Relaxed point defects in CdAl4SeP4 (Cm)

Each is one defect in a periodic cell, named by the atoms that it adds and removes. Nearby atoms may have rearranged, and its site needn't be the most stable one. Unless it was free, the lattice is the bulk crystal's, which may come from another functional.

One Se vacancy (Al20Cd5P20Se4, charge +2), relaxed in r2SCAN+rVV10:
49
Lattice="-4.7379 0 8.4722 -6.5458 9.7564 -0.0208 -6.5458 -9.7564 -0.0208" pbc="T T T"
Se -5.849 -4.05 1.488
Se -12.394 -1.802 1.467
Se -5.873 -0.025 1.488
Se -5.874 3.929 1.488
Al -10 -5.82 1.7
Al -9.97 -1.937 1.674
Al -3.453 -0.034 1.719
Al -9.971 5.842 1.675
Al -9.514 1.952 1.751
P -9.463 -7.806 2.889
P -9.433 -3.881 2.906
P -9.432 7.785 2.908
P -9.41 -0.02 2.953
P -9.41 3.924 2.952
Al -7.155 -3.895 3.538
Al -13.7 -1.957 3.517
Al -7.105 -0.021 3.575
Al -7.105 3.925 3.576
Al -13.94 1.952 3.904
P -13.034 -3.883 4.72
P -6.489 -1.969 4.742
P -13.032 -0.014 4.714
P -6.51 1.952 4.745
P -13.031 3.918 4.713
Al -10.656 -3.878 4.951
Al -4.111 -1.974 4.972
Al -10.652 0.017 5.009
Al -4.147 1.953 4.987
Al -10.651 3.887 5.009
P -10.007 -5.852 6.083
P -10.055 -1.95 6.138
P -3.461 0.001 6.103
P -10.056 5.855 6.137
P -10.072 1.952 6.17
Al -7.766 -5.802 6.782
Al -7.8 -1.953 6.752
Al -14.312 -0.049 6.763
Al -7.805 1.953 6.759
Al -7.801 5.856 6.751
P -7.291 -3.878 8.019
P -13.837 -1.975 7.996
P -7.368 0.013 8.013
P -13.939 1.954 7.977
P -7.37 3.892 8.015
Cd -11.463 -5.677 8.058
Cd -4.915 -0.174 8.079
Cd -11.335 -2.008 8.294
Cd -11.393 1.952 8.292
Cd -11.334 5.912 8.294

One Se vacancy (Al20Cd5P20Se4, charge -2), relaxed in r2SCAN+rVV10:
49
Lattice="-4.7379 0 8.4722 -6.5458 9.7564 -0.0208 -6.5458 -9.7564 -0.0208" pbc="T T T"
Se -5.88 -4.136 1.44
Se -12.427 -1.715 1.416
Se -5.843 -0.016 1.459
Se -5.841 3.919 1.462
Al -9.926 -5.892 1.651
Al -9.997 -1.922 1.698
Al -3.382 0.043 1.675
Al -9.995 5.827 1.698
Al -10.548 1.949 1.992
P -9.177 -7.802 2.853
P -9.442 -3.906 2.896
P -9.439 7.813 2.893
P -9.44 -0.003 2.959
P -9.446 3.905 2.959
Al -13.105 1.951 3.227
Al -7.134 -3.952 3.54
Al -13.677 -1.903 3.519
Al -7.137 0.012 3.528
Al -7.141 3.894 3.527
P -13.052 -3.885 4.672
P -6.507 -1.97 4.69
P -13.043 0.027 4.73
P -6.447 1.954 4.705
P -13.041 3.876 4.729
Al -10.532 -7.807 4.901
Al -10.664 -3.918 4.966
Al -4.118 -1.933 4.983
Al -10.67 -0.03 5.008
Al -10.67 3.933 5.011
P -10.094 -5.851 6.143
P -10.043 -1.99 6.159
P -3.548 -0.004 6.167
P -10.088 1.95 6.176
P -10.044 5.897 6.157
Al -7.769 -1.975 6.75
Al -7.84 -5.91 6.778
Al -14.385 0.061 6.759
Al -7.786 1.95 6.753
Al -7.77 5.879 6.752
P -7.305 -3.93 8.012
P -13.853 -1.921 7.991
P -7.284 -0.022 7.971
P -7.282 3.924 7.968
P -14.112 1.954 8.185
Cd -11.352 -2.081 8.304
Cd -11.565 1.952 8.27
Cd -11.35 5.984 8.305
Cd -11.323 -9.164 8.389
Cd -11.32 -6.44 8.389

One Se vacancy (Al20Cd5P20Se4, charge -1, atomic moments summing to 0.4 μB), relaxed in r2SCAN+rVV10:
49
Lattice="-4.7379 0 8.4722 -6.5458 9.7564 -0.0208 -6.5458 -9.7564 -0.0208" pbc="T T T"
Se -5.885 -4.098 1.437
Se -12.431 -1.754 1.416
Se -5.848 -0.018 1.466
Se -5.849 3.921 1.466
Al -9.947 -5.88 1.665
Al -10.001 -1.932 1.695
Al -3.401 0.027 1.684
Al -10.001 5.837 1.696
Al -10.436 1.954 1.843
P -9.245 -7.805 2.869
P -9.447 -3.909 2.914
P -9.469 0.011 2.936
P -9.468 3.895 2.938
P -9.445 7.813 2.914
Al -13.301 1.952 3.263
Al -7.135 -3.93 3.535
Al -13.68 -1.921 3.515
Al -7.153 0.019 3.525
Al -7.151 3.884 3.526
P -13.054 -3.895 4.678
P -6.508 -1.957 4.699
P -13.033 0.024 4.702
P -6.465 1.951 4.716
P -13.033 3.881 4.7
Al -10.568 -7.804 4.924
Al -10.668 -3.914 4.988
Al -4.122 -1.938 5.008
Al -10.663 -0.024 5.006
Al -10.663 3.929 5.007
P -10.087 -5.864 6.166
P -10.034 -1.974 6.164
P -3.542 0.012 6.186
P -10.073 1.952 6.17
P -10.033 5.878 6.164
Al -14.366 0.05 6.737
Al -7.819 -5.901 6.758
Al -7.755 -1.964 6.761
Al -7.784 1.952 6.766
Al -7.754 5.869 6.762
P -7.309 -3.927 8.009
P -13.856 -1.924 7.988
P -7.256 -0.003 7.994
P -7.257 3.908 7.996
P -14.038 1.953 8.122
Cd -11.359 -2.053 8.294
Cd -11.502 1.951 8.277
Cd -11.359 5.955 8.294
Cd -11.292 -9.239 8.416
Cd -11.293 -6.37 8.415

One P vacancy (Al20Cd5P19Se5, charge +3), relaxed in r2SCAN+rVV10:
49
Lattice="-4.7379 0 8.4722 -6.5458 9.7564 -0.0208 -6.5458 -9.7564 -0.0208" pbc="T T T"
Se -12.423 -1.948 1.441
Se -5.877 -3.908 1.461
Se -5.876 -0.07 1.514
Se -12.416 1.951 1.46
Se -5.878 3.969 1.512
Al -9.982 -5.832 1.703
Al -10.039 -1.982 1.701
Al -3.435 -0.024 1.727
Al -10.039 5.881 1.698
Al -10.219 1.952 2.282
P -9.454 -7.805 2.898
P -9.429 -3.9 2.928
P -9.4 -0.065 2.946
P -9.401 3.967 2.95
P -9.429 7.798 2.927
Al -7.135 -3.861 3.507
Al -13.682 -1.994 3.487
Al -13.745 1.949 3.522
Al -7.112 0.004 3.594
Al -7.112 3.897 3.594
P -13.039 -3.9 4.726
P -6.492 -1.954 4.747
P -13.031 -0.01 4.667
P -6.475 1.95 4.739
P -13.035 3.91 4.666
Al -10.674 -3.912 4.965
Al -4.126 -1.941 4.986
Al -10.66 -0.075 5.009
Al -4.096 1.952 4.96
Al -10.664 3.975 5.011
P -10.016 -1.994 6.14
P -10.069 1.95 6.055
P -10.017 5.895 6.139
P -10.081 -5.88 6.166
P -3.537 0.029 6.188
Al -7.881 -5.398 6.477
Al -14.428 -0.458 6.455
Al -7.777 1.951 6.729
Al -7.762 -1.916 6.771
Al -7.763 5.82 6.769
P -13.831 -1.991 8.039
P -7.359 0.029 8.018
P -7.358 3.875 8.015
P -7.285 -3.863 8.057
Cd -11.34 -1.971 8.226
Cd -11.34 5.871 8.227
Cd -11.423 -5.819 8.275
Cd -4.879 -0.036 8.297
Cd -10.797 1.948 8.382

One P vacancy (Al20Cd5P19Se5, charge -3), relaxed in r2SCAN+rVV10:
49
Lattice="-4.7379 0 8.4722 -6.5458 9.7564 -0.0208 -6.5458 -9.7564 -0.0208" pbc="T T T"
Al -9.637 1.641 1.251
Se -5.828 -3.848 1.42
Se -12.315 1.906 1.449
Se -12.42 -1.957 1.514
Se -5.864 0.099 1.506
Se -5.79 3.896 1.52
Al -9.945 -5.869 1.732
Al -9.963 -1.946 1.718
Al -3.467 -0.033 1.74
Al -9.925 5.771 1.659
P -9.398 3.755 2.783
P -9.4 -7.837 2.938
P -9.39 -3.907 2.936
P -9.396 7.759 2.917
P -9.418 -0.038 2.997
Al -7.084 -3.884 3.509
Al -13.617 1.933 3.501
Al -7.145 3.908 3.525
Al -13.663 -1.883 3.633
Al -7.124 -0.016 3.567
P -12.982 3.931 4.602
P -13.05 -3.897 4.744
P -6.47 -1.967 4.761
P -6.544 1.96 4.769
P -13.091 0.074 4.875
Al -10.607 3.833 4.884
Al -10.651 -3.92 4.993
Al -10.697 0.038 5.02
Al -4.15 1.949 5.005
Al -10.625 7.793 4.989
P -9.981 -5.872 6.112
P -10.008 5.811 6.112
P -10.07 -1.952 6.159
P -3.511 0.01 6.155
P -10.144 1.967 6.261
Al -14.183 3.486 6.665
Al -14.305 -3.818 6.798
Al -7.799 -2.042 6.78
Al -7.859 1.957 6.801
Al -14.489 0.656 7.124
P -7.333 -4.073 7.945
P -13.946 -1.773 7.991
P -7.357 -0.045 8.023
P -7.288 3.924 8.039
Cd -12.052 2.214 8.189
Cd -11.307 -5.923 8.257
Cd -11.445 -1.824 8.28
Cd -4.845 0.024 8.286
Cd -11.378 5.803 8.254

One P vacancy (Al20Cd5P19Se5, charge +1), relaxed in r2SCAN+rVV10:
49
Lattice="-4.7379 0 8.4722 -6.5458 9.7564 -0.0208 -6.5458 -9.7564 -0.0208" pbc="T T T"
Se -5.926 0.109 1.43
Se -12.25 1.952 1.417
Se -5.926 3.793 1.432
Se -5.844 -3.9 1.483
Se -12.389 -1.955 1.462
Al -10.041 -5.868 1.685
Al -9.976 -1.946 1.735
Al -3.495 0.014 1.705
Al -9.789 1.95 1.668
Al -9.976 5.848 1.736
P -9.422 -7.806 2.915
P -9.431 -3.921 2.924
P -9.388 3.896 2.949
P -9.43 7.824 2.923
P -9.387 0.004 2.951
Al -7.129 -3.879 3.532
Al -13.674 -1.976 3.511
Al -7.086 0.001 3.548
Al -13.651 1.949 3.463
Al -7.087 3.902 3.55
P -13.007 -3.903 4.724
P -6.462 -1.952 4.743
P -13.013 0.007 4.677
P -13.013 3.892 4.674
P -6.524 1.951 4.782
Al -10.626 -3.901 4.991
Al -10.636 0.042 5.015
Al -4.114 1.95 5
Al -10.636 3.861 5.015
Al -10.627 7.802 4.99
P -10.002 -1.947 6.124
P -10.002 5.849 6.124
P -10.021 -9.732 6.184
P -10.02 -5.881 6.184
P -10.241 1.951 6.329
Al -14.311 -0.174 6.631
Al -7.764 -5.68 6.65
Al -7.749 -1.941 6.762
Al -7.891 1.95 6.807
Al -7.749 5.842 6.764
P -13.805 -1.949 8.038
P -7.326 0.004 8.03
P -7.327 3.896 8.031
P -7.26 -3.906 8.059
Cd -12.184 1.951 8.202
Cd -11.389 -5.867 8.292
Cd -11.286 -1.919 8.276
Cd -4.842 0.013 8.314
Cd -11.286 5.82 8.277

One P vacancy (Al20Cd5P19Se5, charge -1), relaxed in r2SCAN+rVV10:
49
Lattice="-4.7379 0 8.4722 -6.5458 9.7564 -0.0208 -6.5458 -9.7564 -0.0208" pbc="T T T"
Cd -7.375 1.949 0.01
Se -12.093 1.952 1.296
Se -5.863 -3.894 1.447
Se -12.41 -1.96 1.426
Se -5.847 0.034 1.553
Se -5.846 3.867 1.552
Al -9.975 -5.836 1.705
Al -9.97 -1.862 1.673
Al -3.43 -0.019 1.725
Al -9.528 1.95 1.717
Al -9.97 5.762 1.675
P -9.343 -7.806 2.879
P -9.414 -3.852 2.885
P -9.413 7.753 2.884
P -9.407 -0.011 3.049
P -9.409 3.911 3.052
Al -13.516 1.951 3.339
Al -7.121 -3.901 3.525
Al -13.666 -1.954 3.505
Al -7.11 -0.038 3.617
Al -7.11 3.941 3.615
P -13.01 0.024 4.616
P -13.011 3.878 4.615
P -13.024 -3.852 4.761
P -6.479 -2.004 4.781
P -6.589 1.952 4.804
Al -4.177 1.95 4.929
Al -10.637 -3.865 4.958
Al -10.638 7.766 4.956
Al -10.666 0.037 5.081
Al -10.668 3.865 5.083
P -10.068 -5.87 6.047
P -3.521 0.014 6.068
P -10.025 -1.959 6.187
P -10.025 5.862 6.188
P -10.282 1.95 6.433
Al -14.36 0.489 6.567
Al -14.361 3.413 6.567
Al -14.31 -3.735 6.792
Al -7.765 -2.12 6.812
Al -7.917 1.951 6.858
P -13.898 -1.616 7.947
P -7.353 -4.237 7.97
P -7.323 -0.073 8.019
P -7.322 3.975 8.019
Cd -11.353 -5.881 8.209
Cd -4.808 0.028 8.23
Cd -11.405 -1.872 8.295
Cd -11.405 5.772 8.295

One P vacancy (Al20Cd5P19Se5, charge +2, atomic moments summing to 0.2 μB), relaxed in r2SCAN+rVV10:
49
Lattice="-4.7379 0 8.4722 -6.5458 9.7564 -0.0208 -6.5458 -9.7564 -0.0208" pbc="T T T"
Se -12.365 1.952 1.431
Se -5.863 -3.913 1.482
Se -12.41 -1.941 1.461
Se -5.891 -0.031 1.494
Se -5.891 3.933 1.494
Al -9.996 -5.852 1.699
Al -10.007 -1.966 1.72
Al -3.45 -0.003 1.719
Al -10.007 5.866 1.719
Al -10.012 1.95 1.876
P -9.433 -7.806 2.912
P -9.431 -3.912 2.929
P -9.405 -0.026 2.939
P -9.405 3.926 2.94
P -9.431 7.813 2.928
Al -7.139 -3.872 3.532
Al -13.684 -1.982 3.512
Al -13.691 1.949 3.497
Al -7.119 -0.005 3.581
Al -7.119 3.907 3.583
P -13.03 -3.9 4.734
P -13.032 0.001 4.682
P -6.506 1.95 4.75
P -13.033 3.898 4.68
P -6.484 -1.954 4.753
Al -10.654 -3.91 4.979
Al -4.108 -1.945 4.998
Al -10.662 -0.024 4.991
Al -4.116 1.952 4.978
Al -10.663 3.924 4.991
P -10.024 -1.967 6.128
P -10.101 1.949 6.133
P -10.025 5.868 6.126
P -10.062 -5.883 6.172
P -3.519 0.029 6.192
Al -7.826 -5.585 6.595
Al -14.375 -0.271 6.574
Al -7.771 -1.939 6.766
Al -7.806 1.951 6.771
Al -7.772 5.841 6.767
P -13.835 -1.965 8.038
P -7.349 0.007 8.022
P -7.35 3.894 8.023
P -7.289 -3.889 8.058
Cd -11.335 -1.979 8.242
Cd -11.335 5.882 8.241
Cd -11.413 -5.842 8.279
Cd -4.866 -0.011 8.301
Cd -11.229 1.952 8.34

One P vacancy (Al20Cd5P19Se5, charge -2, atomic moments summing to 0.3 μB), relaxed in r2SCAN+rVV10:
49
Lattice="-4.7379 0 8.4722 -6.5458 9.7564 -0.0208 -6.5458 -9.7564 -0.0208" pbc="T T T"
Se -12.4 -1.97 1.432
Se -12.223 1.95 1.381
Se -5.852 -3.884 1.451
Al -9.612 1.946 1.533
Se -5.842 0.039 1.551
Se -5.838 3.866 1.553
Al -9.979 -5.831 1.715
Al -9.957 -1.857 1.682
Al -3.435 -0.025 1.734
Al -9.956 5.757 1.682
P -9.395 -7.807 2.898
P -9.402 -3.847 2.894
P -9.402 7.748 2.894
P -9.407 0.03 3
P -9.409 3.867 2.998
Al -13.598 1.949 3.41
Al -7.108 -3.91 3.535
Al -13.654 -1.943 3.518
Al -7.124 -0.029 3.604
Al -7.125 3.93 3.603
P -13.023 0.023 4.665
P -13.021 3.879 4.655
P -13.023 -3.86 4.758
P -6.478 -1.997 4.778
P -6.569 1.951 4.794
Al -10.633 -3.882 4.965
Al -10.654 0.046 5.039
Al -4.171 1.952 4.951
Al -10.653 3.854 5.039
Al -10.633 7.781 4.964
P -10.043 -5.873 6.076
P -3.502 0.017 6.094
P -10.027 -1.956 6.166
P -10.026 5.856 6.168
P -10.213 1.949 6.373
Al -14.345 0.546 6.641
Al -14.335 3.361 6.634
Al -14.311 -3.74 6.791
Al -7.767 -2.114 6.811
Al -7.886 1.951 6.837
P -7.351 -4.222 7.972
P -13.896 -1.631 7.952
P -7.321 -0.072 8.026
P -7.32 3.973 8.027
Cd -11.348 -5.901 8.23
Cd -4.803 0.045 8.25
Cd -11.403 -1.865 8.281
Cd -11.404 5.767 8.282
Cd -12.077 1.961 8.404

One Cd vacancy (Al20Cd4P20Se5, charge -2), loosely relaxed in r2SCAN+rVV10:
49
Lattice="-4.7379 0 8.4722 -6.5458 9.7564 -0.0208 -6.5458 -9.7564 -0.0208" pbc="T T T"
Se -12.439 -1.788 1.421
Se -12.437 1.788 1.421
Se -5.866 -3.941 1.465
Se -5.83 -0.001 1.47
Se -5.865 3.943 1.464
Al -3.356 0 1.635
Al -9.98 -5.871 1.71
Al -10.062 -1.95 1.703
Al -10.061 1.95 1.702
Al -9.98 5.87 1.711
P -9.421 -7.819 2.936
P -9.434 -3.902 2.926
P -9.43 0 2.931
P -9.434 3.901 2.927
P -9.422 7.818 2.935
Al -7.129 -3.897 3.546
Al -13.645 -1.943 3.485
Al -7.127 0.001 3.539
Al -13.643 1.941 3.485
Al -7.128 3.896 3.544
P -13.047 -3.901 4.714
P -6.498 -1.951 4.726
P -13.07 -0.001 4.745
P -6.498 1.952 4.728
P -13.048 3.899 4.714
Al -10.659 -3.907 4.993
Al -4.094 -1.872 5.038
Al -10.682 0 4.987
Al -4.094 1.87 5.037
Al -10.66 3.906 4.993
P -10.047 -5.869 6.132
P -10.024 -1.948 6.146
P -10.024 1.947 6.146
P -10.046 5.867 6.133
P -3.632 -0.001 6.326
Al -14.45 0 6.737
Al -7.787 -5.852 6.776
Al -7.745 -1.878 6.806
Al -7.746 1.876 6.808
Al -7.786 5.852 6.775
P -7.329 -3.891 8.022
P -13.886 -1.948 8.008
P -7.102 -0.002 8.029
P -13.886 1.948 8.008
P -7.328 3.89 8.021
Cd -11.36 -6.012 8.287
Cd -11.389 -1.953 8.255
Cd -11.388 1.953 8.255
Cd -11.361 6.013 8.286

One Cd vacancy (Al20Cd4P20Se5, charge -1, atomic moments summing to 0.5 μB), relaxed in r2SCAN+rVV10:
49
Lattice="-4.7379 0 8.4722 -6.5458 9.7564 -0.0208 -6.5458 -9.7564 -0.0208" pbc="T T T"
Se -12.442 -1.78 1.425
Se -12.442 1.78 1.426
Se -5.875 -3.94 1.476
Se -5.802 0 1.468
Se -5.875 3.94 1.476
Al -3.325 -0.001 1.617
Al -9.995 -5.865 1.704
Al -10.067 -1.953 1.727
Al -10.067 1.953 1.727
Al -9.995 5.865 1.704
P -9.419 -7.825 2.926
P -9.445 -3.912 2.933
P -9.428 0 2.938
P -9.445 3.911 2.933
P -9.42 7.824 2.927
Al -7.146 -3.915 3.544
Al -13.644 -1.947 3.495
Al -7.123 0 3.526
Al -13.644 1.946 3.495
Al -7.145 3.914 3.544
P -13.047 -3.896 4.722
P -6.526 -1.963 4.721
P -6.526 1.961 4.721
P -13.047 3.895 4.722
P -13.075 -0.001 4.753
Al -10.662 -3.9 5.001
Al -4.154 -1.99 4.984
Al -10.671 0 5.003
Al -4.153 1.989 4.984
Al -10.662 3.9 5.001
P -3.502 -0.001 6.072
P -10.058 -5.852 6.164
P -10.03 -1.949 6.158
P -10.03 1.948 6.158
P -10.058 5.851 6.164
Al -7.786 -5.852 6.776
Al -7.753 -1.885 6.804
Al -14.348 0 6.809
Al -7.753 1.886 6.804
Al -7.786 5.852 6.776
P -7.332 -3.888 8.021
P -13.885 -1.966 8.035
P -7.038 0 7.993
P -13.885 1.965 8.035
P -7.332 3.888 8.021
Cd -11.373 -6.002 8.318
Cd -11.382 -1.957 8.27
Cd -11.382 1.957 8.271
Cd -11.373 6.002 8.318

One Al vacancy (Al19Cd5P20Se5, charge -3), loosely relaxed in r2SCAN+rVV10:
49
Lattice="-4.7379 0 8.4722 -6.5458 9.7564 -0.0208 -6.5458 -9.7564 -0.0208" pbc="T T T"
Se -5.85 -3.922 1.495
Se -12.417 -1.921 1.472
Se -5.716 0.002 1.538
Se -12.417 1.928 1.472
Se -5.85 3.929 1.496
Al -10.003 -1.942 1.702
Al -10.004 1.948 1.703
Al -9.936 -5.909 1.759
Al -9.937 5.916 1.759
P -9.431 -7.861 2.877
P -9.418 -3.886 2.927
P -9.441 0.003 2.939
P -9.417 3.893 2.926
P -9.431 7.867 2.876
Al -7.097 0.003 3.457
Al -7.226 -7.785 3.555
Al -7.118 -3.883 3.564
Al -7.118 3.89 3.565
Al -7.226 7.793 3.555
P -13.031 -3.902 4.727
P -6.477 -1.938 4.723
P -13.069 0.003 4.73
P -6.477 1.944 4.722
P -13.03 3.909 4.727
Al -10.598 -7.801 4.894
Al -10.598 7.807 4.894
Al -10.649 -3.897 4.995
Al -10.688 0.003 4.994
Al -10.648 3.903 4.995
P -10.045 -5.858 6.149
P -10.045 5.865 6.15
P -10.059 -1.947 6.154
P -3.51 0.003 6.165
P -10.059 1.953 6.154
Al -7.777 -5.828 6.777
Al -7.757 -1.852 6.766
Al -14.349 0.004 6.757
Al -7.757 1.858 6.766
Al -7.777 5.835 6.778
P -7.342 -3.875 8.022
P -13.855 -1.958 8.006
P -13.855 1.966 8.006
P -7.342 3.881 8.021
P -7.47 0.003 8.1
Cd -5.007 0.004 8.195
Cd -11.389 -5.864 8.271
Cd -11.388 5.87 8.271
Cd -11.335 -1.827 8.354
Cd -11.335 1.833 8.355

One Al vacancy (Al19Cd5P20Se5, charge -2, atomic moments summing to 0.5 μB), relaxed in r2SCAN+rVV10:
49
Lattice="-4.7379 0 8.4722 -6.5458 9.7564 -0.0208 -6.5458 -9.7564 -0.0208" pbc="T T T"
Se -5.846 -3.914 1.504
Se -12.416 -1.949 1.487
Se -5.716 0.003 1.539
Se -12.414 1.957 1.488
Se -5.845 3.921 1.502
Al -9.996 -1.937 1.704
Al -9.995 1.945 1.705
Al -9.942 -5.892 1.778
Al -9.943 5.899 1.781
P -9.428 -3.874 2.939
P -2.891 -1.878 2.866
P -9.444 0.003 2.942
P -2.889 1.885 2.864
P -9.426 3.881 2.94
Al -7.108 0.003 3.46
Al -7.236 -7.782 3.553
Al -7.129 -3.892 3.563
Al -7.127 3.899 3.562
Al -7.239 7.789 3.553
P -13.039 -3.903 4.728
P -6.486 -1.935 4.733
P -13.063 0.004 4.698
P -6.485 1.941 4.731
P -13.039 3.909 4.729
Al -4.06 -1.951 4.9
Al -4.061 1.954 4.898
Al -10.661 -3.896 5.002
Al -10.684 0.002 4.996
Al -10.66 3.901 5.002
P -10.05 -5.862 6.142
P -3.508 0.003 6.135
P -10.05 5.866 6.144
P -10.079 -1.947 6.181
P -10.078 1.951 6.18
Al -14.34 0.004 6.729
Al -7.785 -5.85 6.775
Al -7.8 -1.954 6.762
Al -7.799 1.962 6.76
Al -7.785 5.857 6.775
P -7.352 -3.904 8.042
P -13.871 -1.941 8.001
P -7.282 0.005 7.957
P -13.871 1.949 8.001
P -7.35 3.911 8.04
Cd -11.387 -5.847 8.264
Cd -4.822 0.004 8.287
Cd -11.389 5.855 8.264
Cd -11.362 -1.832 8.375
Cd -11.361 1.838 8.375

One interstitial Se atom (Al20Cd5P20Se6, charge -2), loosely relaxed in r2SCAN+rVV10:
51
Lattice="-4.7379 0 8.4722 -6.5458 9.7564 -0.0208 -6.5458 -9.7564 -0.0208" pbc="T T T"
Se -12.465 -2.101 1.443
Se -5.92 0.154 1.464
Se -5.748 3.906 1.552
Al -9.617 -5.852 1.741
Se -5.593 -3.135 1.748
Al -10.053 -1.927 1.732
Se -12.138 1.19 1.724
Al -9.92 1.906 1.75
Al -9.92 5.904 1.748
Se -7.126 -5.852 1.832
Al -3.509 -0.019 1.753
P -9.435 3.906 2.923
P -9.477 -7.884 2.982
P -9.478 -3.819 2.981
P -9.34 -0.032 2.975
P -9.341 7.842 2.976
Al -7.112 -3.973 3.473
Al -13.656 2.026 3.451
Al -7.126 3.905 3.527
Al -13.631 -1.895 3.567
Al -7.084 -0.053 3.588
P -13.07 -3.891 4.729
P -6.518 -1.983 4.795
P -13.064 0.036 4.774
P -6.525 1.945 4.75
P -13.06 3.905 4.867
Al -10.693 -3.867 4.974
Al -4.151 -1.925 4.978
Al -10.697 -0.023 4.956
Al -4.148 1.919 4.995
Al -10.693 3.904 4.974
P -9.995 -5.852 6.047
P -10.118 1.926 6.098
P -10.116 5.882 6.097
P -10.066 -1.946 6.162
P -3.521 -0.001 6.182
Al -7.884 1.918 6.71
Al -7.881 5.891 6.71
Al -7.797 -1.941 6.792
Al -14.343 -0.005 6.77
Al -7.781 -5.853 6.863
Cd -11.662 -5.858 7.786
P -7.624 3.904 7.866
P -13.942 -1.966 8.019
P -7.398 0.02 8.04
P -13.876 1.942 8.04
P -7.331 -3.891 8.058
Cd -11.455 -1.882 8.222
Cd -4.91 -0.068 8.243
Cd -11.376 2.111 8.26
Cd -11.376 5.699 8.259

One interstitial Se atom (Al20Cd5P20Se6, charge -1, atomic moments summing to 0.6 μB), loosely relaxed in r2SCAN+rVV10:
51
Lattice="-4.7379 0 8.4722 -6.5458 9.7564 -0.0208 -6.5458 -9.7564 -0.0208" pbc="T T T"
Se -12.44 -2.079 1.46
Se -5.894 0.131 1.481
Se -5.717 3.905 1.559
Al -9.453 -5.851 1.729
Se -5.715 -3.198 1.709
Al -10.024 -1.949 1.723
Al -3.479 0.003 1.745
Se -12.26 1.249 1.69
Se -6.806 -5.854 1.779
Al -9.975 1.903 1.753
Al -9.976 5.906 1.754
P -9.485 3.904 2.928
P -9.415 -7.859 2.965
P -9.414 -3.843 2.965
P -9.381 -0.036 2.965
P -9.382 7.845 2.966
Al -7.152 3.904 3.491
Al -7.11 -3.912 3.591
Al -13.658 -1.913 3.559
Al -7.112 -0.034 3.579
Al -13.656 1.965 3.571
P -13.083 -3.905 4.709
P -6.538 1.957 4.731
P -6.517 -1.939 4.828
P -13.062 -0.007 4.808
Al -10.698 -3.888 4.94
P -13.072 3.905 4.877
Al -4.146 -1.919 4.994
Al -10.691 -0.028 4.973
Al -4.153 1.941 4.96
Al -10.697 3.905 4.998
P -9.984 -5.852 6.015
P -10.063 -1.97 6.135
P -10.128 1.923 6.121
P -10.127 5.887 6.122
P -3.519 0.024 6.155
Al -7.882 1.915 6.706
Al -7.881 5.895 6.706
Al -7.813 -1.947 6.811
Al -14.361 0.001 6.79
Al -7.793 -5.852 6.884
Cd -11.691 -5.853 7.704
P -7.617 3.905 7.88
P -13.947 -1.964 8.011
P -7.402 0.018 8.033
P -7.345 -3.888 8.08
P -13.89 1.941 8.058
Cd -11.467 -1.811 8.17
Cd -4.922 -0.137 8.192
Cd -11.381 2.116 8.297
Cd -11.382 5.692 8.297

One interstitial P atom (Al20Cd5P21Se5, charge +1), relaxed in r2SCAN+rVV10:
51
Lattice="-4.7379 0 8.4722 -6.5458 9.7564 -0.0208 -6.5458 -9.7564 -0.0208" pbc="T T T"
Cd -0.165 0.145 0.091
Se -12.332 -2.016 1.325
Se -5.852 0.029 1.476
Se -5.884 3.857 1.468
Se -5.831 -3.924 1.563
Al -9.996 -5.849 1.75
Al -9.949 -1.947 1.728
Se -12.543 2.028 1.744
Al -3.443 0.061 1.769
Al -10.153 2.005 1.846
Al -9.982 5.926 1.789
P -9.33 0.028 2.851
P -9.488 -7.779 3.033
P -9.4 -3.885 2.959
P -9.449 3.953 2.965
P -9.38 7.884 2.986
Al -13.599 -2.073 3.369
Al -7.077 0.026 3.548
Al -7.162 3.904 3.525
Al -7.106 -3.861 3.621
Al -13.865 1.918 3.995
P -12.745 -0.179 4.407
P -13.019 -3.928 4.689
P -6.416 -1.888 4.784
P -6.617 1.994 4.757
Al -10.463 -0.006 4.918
P -13.06 3.983 4.857
Al -10.651 -3.857 4.991
Al -4.279 2.092 5.029
Al -10.675 3.952 5.016
Al -10.571 7.876 5.056
P -9.948 -1.927 6.132
P -10.115 1.962 6.149
P -9.974 5.887 6.147
P -10.107 -5.763 6.213
P -3.741 0.199 6.326
P -14.872 1.18 6.389
Al -13.599 -0.655 6.476
Al -7.849 -5.589 6.846
Al -7.703 -1.87 6.808
Al -7.855 1.962 6.806
Al -7.721 5.73 6.754
P -7.287 -3.744 8.131
P -13.671 -2.199 8.094
P -7.349 0.063 8.073
P -14.07 2.232 8.129
P -7.33 3.847 8.075
Cd -11.513 1.914 8.233
Cd -11.349 5.778 8.208
Cd -11.15 -2.016 8.313
Cd -11.383 -5.894 8.365

One interstitial P atom (Al20Cd5P21Se5, charge +3), loosely relaxed in r2SCAN+rVV10:
51
Lattice="-4.7379 0 8.4722 -6.5458 9.7564 -0.0208 -6.5458 -9.7564 -0.0208" pbc="T T T"
Se -5.843 -3.9 1.471
Se -12.389 -1.949 1.451
Se -5.896 -0.003 1.456
Se -5.897 3.911 1.457
Se -12.519 1.955 1.641
Al -10.014 -5.849 1.672
Al -3.467 0.002 1.691
Al -10.001 5.887 1.748
Al -10.001 -1.981 1.75
Al -10.134 1.954 1.766
P -9.484 -7.802 2.916
P -9.389 -3.938 2.922
P -9.449 -0.003 2.891
P -9.448 3.911 2.892
P -9.391 7.846 2.919
Al -7.093 -3.847 3.533
Al -13.641 -2.001 3.513
Al -7.171 -0.014 3.507
Al -7.172 3.922 3.508
Al -13.806 1.953 3.77
P -12.993 -3.952 4.715
P -6.448 -1.896 4.734
P -13.012 -0.076 4.727
P -6.663 1.953 4.711
P -13.012 3.982 4.724
Al -4.378 1.958 4.808
Al -10.62 -3.907 4.913
Al -4.073 -1.942 4.932
Al -10.636 -0.038 4.963
Al -10.637 3.946 4.965
P -8.708 -7.808 6.105
P -9.994 -2.002 6.116
P -10.101 1.954 6.094
P -9.992 5.91 6.116
P -10.032 -9.638 6.274
P -10.032 -5.967 6.273
Al -7.743 -1.895 6.746
Al -7.742 5.804 6.747
Al -7.584 -5.567 6.801
Al -14.125 -0.282 6.785
Al -7.863 1.955 6.785
P -14.005 1.954 7.95
P -7.339 0.036 8.005
P -7.34 3.873 8.006
P -7.256 -3.753 8.113
P -13.802 -2.097 8.095
Cd -11.293 -1.978 8.236
Cd -11.301 1.955 8.244
Cd -11.293 5.885 8.236
Cd -11.431 -5.919 8.411
Cd -4.884 0.071 8.435
